Relaxed structures from a DFT study of one Cr atom on free-standing monolayer 1H-MoTe2 with one Te vacancy in the upper face

They can include metastable forms and reference structures, such as a clean host or a free molecule. Learned potentials proposed many of the starting structures, and made any amorphous part.

A slab (CrMo21Te41, net moment 2 μB), relaxed in r2SCAN+rVV10:
63
Lattice="15.928 3.0653 0 -10.6187 12.2614 0 0 0 18" pbc="T T F"
Te 5.283 15.316 7.126
Te 1.764 3.038 7.22
Te -1.786 3.105 7.16
Te 12.362 3.067 7.198
Te -3.549 6.134 7.249
Te 3.524 12.249 7.201
Te 7.096 12.231 7.164
Te -7.106 12.271 7.216
Te 5.294 3.058 7.287
Te 8.837 3.069 7.275
Te -0.003 6.141 7.26
Te 3.531 6.115 7.275
Te 7.067 6.12 7.278
Te 10.608 6.128 7.272
Te -5.31 9.194 7.258
Te -1.777 9.203 7.256
Te 1.768 9.198 7.263
Te 5.297 9.186 7.278
Te 8.839 9.183 7.259
Te -3.561 12.268 7.266
Te -0.017 12.263 7.267
Mo 14.179 4.129 8.918
Mo 5.354 13.293 8.921
Mo 1.673 0.96 8.969
Mo -0.021 4.048 9.009
Mo -3.517 4.081 9.036
Mo -1.788 7.157 9.05
Mo -7.13 10.224 9.009
Mo 7.077 10.245 9.042
Mo 1.786 13.301 9.022
Mo 3.499 4.061 9.062
Mo 7.071 4.082 9.08
Mo 10.634 4.077 9.053
Mo -5.32 7.14 9.05
Mo 5.298 7.136 9.074
Mo 1.77 7.158 9.062
Mo 8.834 7.153 9.069
Mo -3.545 10.226 9.056
Mo -0.004 10.213 9.058
Mo 3.532 10.242 9.05
Mo -5.354 13.262 9.06
Mo -1.792 13.288 9.065
Te -1.732 3.005 10.818
Te 1.687 2.965 10.811
Te 12.497 3.077 10.808
Te -3.543 6.118 10.844
Te -0.012 6.1 10.821
Te 10.634 6.13 10.839
Te -5.346 9.208 10.819
Te 5.304 9.211 10.841
Te -7.206 12.24 10.816
Te 0.014 12.276 10.832
Te 7.04 12.331 10.82
Te 3.598 12.356 10.806
Cr 5.059 15.197 10.814
Te 5.278 3.046 10.858
Te 8.864 3.065 10.863
Te 3.515 6.108 10.863
Te 7.071 6.127 10.874
Te -1.779 9.196 10.853
Te 1.773 9.211 10.855
Te 8.832 9.212 10.852
Te -3.57 12.26 10.859

A slab (CrMo21Te41, net moment 2 μB), relaxed in r2SCAN+rVV10:
63
Lattice="15.928 3.0653 0 -10.6187 12.2614 0 0 0 18" pbc="T T F"
Te 0.009 0.026 7.127
Te -1.777 3.08 7.215
Te 1.776 3.139 7.163
Te 12.402 3.117 7.22
Te 1.758 9.229 7.248
Te -7.074 12.297 7.199
Te 3.501 12.27 7.159
Te 7.079 12.28 7.196
Te 5.311 3.103 7.277
Te 8.854 3.108 7.273
Te -3.547 6.151 7.264
Te -0.01 6.173 7.258
Te 3.544 6.172 7.257
Te 7.082 6.169 7.276
Te 10.62 6.163 7.287
Te -5.314 9.223 7.266
Te -1.785 9.229 7.254
Te 5.304 9.231 7.271
Te 8.84 9.226 7.273
Te -3.553 12.301 7.262
Te -0.021 12.296 7.261
Mo 1.727 1.1 8.921
Mo 5.251 13.321 8.916
Mo 5.279 1.046 9.049
Mo 0.008 4.081 9.008
Mo 3.504 4.116 9.041
Mo 14.246 4.078 8.97
Mo 1.775 7.193 9.049
Mo -0.008 10.241 9.049
Mo -7.114 10.265 9.021
Mo 3.521 10.283 9.035
Mo 1.802 13.327 9.008
Mo -3.511 4.102 9.059
Mo 7.087 4.129 9.073
Mo 10.648 4.107 9.062
Mo -5.315 7.173 9.064
Mo -1.788 7.188 9.055
Mo 5.303 7.182 9.067
Mo 8.844 7.192 9.079
Mo -3.545 10.259 9.057
Mo 7.068 10.279 9.051
Mo -1.788 13.324 9.061
Te -1.7 3.01 10.816
Te 1.717 3.039 10.82
Te 5.286 3.096 10.839
Te 12.504 3.086 10.81
Te -0.004 6.136 10.817
Te -5.341 9.243 10.83
Te 1.77 9.242 10.843
Te 5.29 9.252 10.837
Cr -10.394 12.148 10.81
Te -7.203 12.308 10.805
Te 0.019 12.309 10.819
Te 3.56 12.367 10.817
Te 7.003 12.391 10.807
Te 8.867 3.098 10.863
Te -3.535 6.148 10.858
Te 3.522 6.151 10.851
Te 7.073 6.169 10.873
Te 10.638 6.156 10.857
Te -1.778 9.231 10.853
Te 8.829 9.252 10.862
Te -3.568 12.299 10.855

A slab (CrMo21Te41, net moment 4 μB), relaxed in r2SCAN+rVV10:
63
Lattice="15.928 3.0653 0 -10.6187 12.2614 0 0 0 18" pbc="T T F"
Cr -8.775 11.195 6.254
Te 5.25 15.308 7.927
Te -1.801 3.092 8.045
Te 1.766 3.031 8.085
Te 5.32 3.071 8.143
Te 8.845 3.058 8.147
Te 12.372 3.074 8.093
Te -3.546 6.126 8.127
Te -0.002 6.133 8.119
Te 3.533 6.096 8.15
Te 10.611 6.12 8.137
Te 5.295 9.146 8.131
Te -5.297 9.183 8.111
Te -1.769 9.192 8.132
Te 1.77 9.182 8.132
Te 8.856 9.157 8.132
Te 3.529 12.233 8.067
Te 7.086 12.192 8.059
Te -7.093 12.295 8.12
Te -3.53 12.258 8.129
Te -0.007 12.252 8.119
Te 7.081 6.111 8.158
Mo 1.6 0.953 9.81
Mo 14.252 4.119 9.774
Mo 5.347 13.333 9.76
Mo 5.311 1.022 9.916
Mo -0.012 4.047 9.87
Mo 3.516 4.031 9.926
Mo 10.627 4.083 9.923
Mo -5.318 7.146 9.921
Mo -1.777 7.142 9.921
Mo 1.764 7.138 9.93
Mo 5.302 7.123 9.945
Mo 8.854 7.142 9.945
Mo 12.401 7.136 9.911
Mo -7.099 10.208 9.868
Mo -3.55 10.215 9.922
Mo 0.004 10.216 9.925
Mo 3.552 10.216 9.909
Mo 7.071 10.194 9.905
Mo -1.769 13.27 9.932
Mo 1.786 13.279 9.881
Mo 7.08 4.071 9.952
Te 12.528 3.083 11.633
Te -7.216 12.255 11.638
Te 3.623 12.351 11.639
Te 1.679 2.933 11.673
Te -1.719 2.978 11.678
Te 5.29 3.036 11.736
Te 8.876 3.049 11.736
Te -3.541 6.111 11.713
Te -0.008 6.082 11.697
Te 3.514 6.082 11.726
Te 7.08 6.117 11.746
Te 10.643 6.116 11.727
Te -5.346 9.207 11.697
Te -1.772 9.191 11.715
Te 1.783 9.201 11.716
Te 5.305 9.195 11.718
Te 8.835 9.206 11.723
Te -3.557 12.254 11.724
Te 0.035 12.271 11.709
Te 7.025 12.329 11.652

A slab (CrMo21Te41, net moment 4 μB), relaxed in r2SCAN+rVV10:
63
Lattice="15.928 3.0653 0 -10.6187 12.2614 0 0 0 18" pbc="T T F"
Cr 5.3 13.237 6.333
Te 0 0.09 7.87
Te 3.43 12.201 7.946
Te -1.808 3.074 8.003
Te 1.781 3.105 7.977
Te 12.372 3.107 7.993
Te -5.289 9.2 8.04
Te 1.737 9.172 8.041
Te 5.293 9.174 8.037
Te 7.141 12.213 7.978
Te -7.077 12.295 7.987
Te -3.556 12.272 8.049
Te -0.053 12.27 8.041
Te 5.305 3.083 8.067
Te 8.833 3.082 8.067
Te -3.556 6.134 8.059
Te -0.022 6.133 8.051
Te 3.528 6.133 8.062
Te 7.071 6.136 8.076
Te 10.602 6.142 8.069
Te -1.781 9.199 8.055
Te 8.848 9.178 8.059
Mo 5.24 13.332 9.634
Mo 1.696 1.051 9.7
Mo 14.231 4.051 9.723
Mo 5.284 1.026 9.832
Mo -0.014 4.047 9.803
Mo 3.504 4.082 9.844
Mo 10.632 4.092 9.843
Mo 12.388 7.147 9.849
Mo -3.547 10.232 9.849
Mo -0.005 10.225 9.841
Mo 3.524 10.219 9.811
Mo 7.049 10.216 9.819
Mo -7.088 10.257 9.786
Mo 1.761 13.326 9.781
Mo 7.071 4.1 9.87
Mo -5.327 7.163 9.85
Mo -1.788 7.155 9.852
Mo 1.753 7.15 9.851
Mo 5.291 7.158 9.859
Mo 8.838 7.16 9.872
Mo -1.799 13.293 9.852
Te 3.576 12.362 11.542
Te 6.975 12.38 11.515
Te -1.725 2.962 11.597
Te 1.699 2.979 11.607
Te 5.278 3.059 11.643
Te 12.501 3.074 11.586
Te -3.552 6.126 11.647
Te -0.018 6.09 11.622
Te 3.512 6.118 11.65
Te -5.354 9.23 11.622
Te -1.777 9.206 11.643
Te 1.77 9.213 11.633
Te 5.284 9.228 11.631
Te 8.815 9.233 11.645
Te -7.211 12.29 11.567
Te -3.576 12.273 11.648
Te 0.016 12.294 11.613
Te 8.862 3.073 11.652
Te 7.061 6.143 11.667
Te 10.626 6.127 11.654

A slab (CrMo21Te41, net moment 4 μB), relaxed in r2SCAN+rVV10:
63
Lattice="15.928 3.0653 0 -10.6187 12.2614 0 0 0 18" pbc="T T F"
Cr -0.008 2.121 6.255
Te 5.339 15.278 7.927
Te 3.517 12.217 8.043
Te -1.806 3.035 8.117
Te 1.812 3.102 8.058
Te 5.345 3.074 8.129
Te 8.868 3.073 8.148
Te 12.408 3.078 8.083
Te -3.556 6.138 8.127
Te -0.009 6.145 8.11
Te 10.596 6.133 8.141
Te 3.555 6.152 8.132
Te -5.313 9.191 8.118
Te -1.781 9.195 8.131
Te 1.763 9.189 8.125
Te 5.308 9.19 8.136
Te 8.844 9.192 8.145
Te 7.066 12.238 8.091
Te -7.065 12.263 8.066
Te -3.542 12.264 8.129
Te -0.014 12.255 8.117
Te 7.081 6.137 8.155
Mo 1.691 1.026 9.759
Mo 14.291 3.975 9.809
Mo 5.222 13.341 9.772
Mo 5.292 1.029 9.907
Mo 0.005 4.072 9.867
Mo 3.55 4.086 9.905
Mo 7.093 4.092 9.943
Mo 10.667 4.091 9.924
Mo -1.777 7.141 9.92
Mo 1.765 7.145 9.92
Mo -5.312 7.156 9.931
Mo 5.304 7.157 9.943
Mo 12.373 7.15 9.915
Mo -7.1 10.229 9.88
Mo -3.555 10.219 9.922
Mo -0.001 10.214 9.919
Mo 3.533 10.233 9.909
Mo 7.064 10.223 9.921
Mo -1.769 13.281 9.927
Mo 1.798 13.29 9.868
Mo 8.849 7.156 9.95
Te -1.71 2.949 11.638
Te -7.213 12.285 11.637
Te 6.98 12.367 11.633
Te 1.723 2.98 11.651
Te 5.299 3.057 11.717
Te 8.89 3.064 11.723
Te 12.537 3.051 11.671
Te -3.539 6.116 11.723
Te -0.006 6.091 11.696
Te 3.525 6.109 11.721
Te 7.077 6.134 11.745
Te 10.64 6.125 11.734
Te -5.35 9.217 11.707
Te -1.778 9.194 11.713
Te 1.773 9.201 11.712
Te 5.295 9.22 11.725
Te 8.835 9.223 11.733
Te -3.564 12.267 11.714
Te 0.033 12.276 11.694
Te 3.575 12.344 11.677

A slab (CrMo21Te41, net moment 2 μB), relaxed in r2SCAN+rVV10:
63
Lattice="15.928 3.0653 0 -10.6187 12.2614 0 0 0 18" pbc="T T F"
Te 1.777 3.277 7.029
Te 3.356 12.158 7.029
Te 12.335 3.043 7.191
Te -1.769 3.101 7.185
Te 3.567 6.185 7.239
Te -5.17 9.107 7.166
Te 1.735 9.168 7.23
Te -7.045 12.227 7.235
Te 7.13 12.247 7.237
Te 5.308 3.085 7.272
Te 8.823 3.06 7.262
Te 15.882 3.092 7.349
Te -3.532 6.111 7.265
Te 7.101 6.145 7.27
Te 10.64 6.11 7.305
Te -0.025 6.158 7.273
Te -1.763 9.202 7.259
Te 5.304 9.212 7.26
Te 8.87 9.188 7.277
Te -3.557 12.247 7.26
Te -0.05 12.263 7.277
Mo 1.872 1.428 8.899
Mo 5.009 12.995 8.897
Mo 5.305 1.02 9.046
Mo 0.032 4.06 9.014
Mo 3.503 4.139 9.02
Mo 14.045 4.147 8.959
Mo 1.783 7.16 9.044
Mo -6.774 10.04 9.049
Mo 3.483 10.232 9.018
Mo 7.085 10.22 9.045
Cr -8.866 11.251 8.976
Mo 1.796 13.264 9.014
Mo 10.618 4.019 9.057
Mo -3.472 4.084 9.06
Mo 7.08 4.106 9.065
Mo -5.279 7.148 9.075
Mo -1.801 7.174 9.065
Mo 5.321 7.175 9.055
Mo 8.862 7.16 9.076
Mo -3.536 10.202 9.07
Mo 0.003 10.2 9.053
Mo -1.826 13.284 9.066
Te -1.698 3.001 10.84
Te 12.451 3.034 10.833
Te 5.273 3.084 10.82
Te -0.005 6.12 10.812
Te 10.658 6.098 10.831
Te 3.551 6.153 10.845
Te 1.767 9.186 10.848
Te 5.286 9.234 10.824
Te -7.191 12.267 10.777
Te -0.007 12.273 10.816
Te 7.02 12.355 10.775
Te 1.756 3.141 10.904
Te 8.838 3.062 10.869
Te -3.519 6.095 10.875
Te 7.084 6.145 10.865
Te -1.75 9.204 10.869
Te 8.844 9.213 10.861
Te 3.466 12.244 10.902
Te -3.583 12.259 10.866
Te -5.197 9.127 10.971

A slab (CrMo21Te41), relaxed in r2SCAN+rVV10:
63
Lattice="15.928 3.0653 0 -10.6187 12.2614 0 0 0 18" pbc="T T F"
Te -10.605 12.251 7.128
Te -1.773 3.044 7.213
Te 1.78 3.103 7.161
Te 12.406 3.08 7.217
Te 1.762 9.193 7.246
Te 3.505 12.234 7.157
Te 7.082 12.245 7.195
Te -7.068 12.261 7.195
Te 5.315 3.067 7.277
Te 8.858 3.072 7.271
Te -3.543 6.115 7.263
Te -0.007 6.138 7.258
Te 3.548 6.136 7.256
Te 7.086 6.133 7.275
Te 10.625 6.127 7.287
Te -5.311 9.187 7.266
Te -1.781 9.193 7.253
Te 5.308 9.195 7.271
Te 8.844 9.191 7.271
Te -3.549 12.265 7.26
Te -0.016 12.26 7.26
Mo 1.736 1.064 8.918
Mo 5.253 13.285 8.916
Mo 0.011 4.044 9.007
Mo 14.247 4.042 8.968
Mo 3.507 4.08 9.039
Mo 1.78 7.158 9.048
Mo -7.112 10.231 9.019
Mo -0.003 10.204 9.048
Mo 3.523 10.249 9.034
Mo 7.073 10.244 9.05
Mo -5.335 13.269 9.047
Mo 1.808 13.292 9.007
Mo -3.505 4.067 9.058
Mo 7.092 4.094 9.071
Mo 10.653 4.069 9.06
Mo -5.311 7.136 9.063
Mo 5.307 7.144 9.066
Mo -1.784 7.152 9.054
Mo 8.847 7.156 9.077
Mo -3.54 10.224 9.055
Mo -1.785 13.289 9.06
Te -1.697 2.974 10.815
Te 1.722 3.003 10.819
Te 5.29 3.06 10.836
Te 12.507 3.05 10.81
Te 0 6.1 10.815
Te -5.338 9.208 10.828
Te 1.774 9.206 10.843
Te 5.294 9.216 10.835
Cr -10.386 12.119 10.806
Te -7.197 12.271 10.805
Te 0.023 12.273 10.817
Te 3.564 12.331 10.818
Te 7.006 12.355 10.806
Te 8.872 3.063 10.862
Te -3.531 6.112 10.858
Te 3.526 6.115 10.85
Te 7.077 6.133 10.872
Te 10.642 6.12 10.854
Te -1.774 9.195 10.852
Te 8.833 9.216 10.861
Te -3.564 12.264 10.853

A slab (CrMo21Te41), relaxed in r2SCAN+rVV10:
63
Lattice="15.928 3.0653 0 -10.6187 12.2614 0 0 0 18" pbc="T T F"
Te -1.733 2.987 7.122
Te 1.746 2.99 7.126
Te 8.851 3.031 7.103
Te 12.449 3.036 7.124
Te -3.525 6.104 7.106
Te 3.543 6.109 7.105
Te 7.085 6.103 7.104
Te -1.763 9.168 7.105
Te 1.773 9.175 7.106
Te 8.862 9.169 7.104
Te -7.133 12.232 7.123
Te -3.537 12.226 7.107
Te 3.575 12.287 7.124
Te 7.059 12.282 7.125
Te 5.277 3.016 7.266
Te 0.008 6.063 7.267
Te 10.661 6.081 7.264
Te -5.338 9.189 7.267
Te 5.317 9.212 7.265
Te 0.041 12.253 7.266
Cr 5.315 15.299 7.756
Mo 7.158 4.101 8.937
Mo -5.299 7.019 8.945
Mo 5.316 7.042 8.937
Mo -1.854 7.177 8.946
Mo 1.867 7.182 8.945
Mo 8.782 7.168 8.937
Mo 0.006 10.084 8.946
Mo -3.44 10.242 8.947
Mo -1.856 13.306 8.945
Mo 0.005 3.894 8.989
Mo 10.624 3.908 8.962
Mo -3.401 4.133 8.962
Mo 3.414 4.135 8.963
Mo -7.216 10.273 8.99
Mo 3.416 10.27 8.963
Mo 7.217 10.266 8.963
Mo -5.307 13.102 8.963
Mo 1.918 13.339 8.988
Mo 2.051 1.153 9.072
Mo 13.888 4.218 9.07
Mo 5.318 12.938 9.072
Te 5.314 15.3 10.409
Te 5.297 3.029 10.64
Te 0.007 6.099 10.647
Te 10.641 6.091 10.639
Te -5.306 9.171 10.647
Te 5.318 9.19 10.641
Te 0.01 12.235 10.647
Te 8.823 3.032 10.785
Te -3.532 6.125 10.792
Te 3.558 6.134 10.785
Te 7.085 6.103 10.765
Te 8.877 9.143 10.785
Te -1.763 9.167 10.787
Te 1.757 9.158 10.792
Te -3.514 12.222 10.791
Te 12.322 3.018 10.893
Te -1.782 3.106 10.895
Te 1.794 3.11 10.893
Te -7.005 12.214 10.897
Te 3.495 12.186 10.895
Te 7.139 12.181 10.895
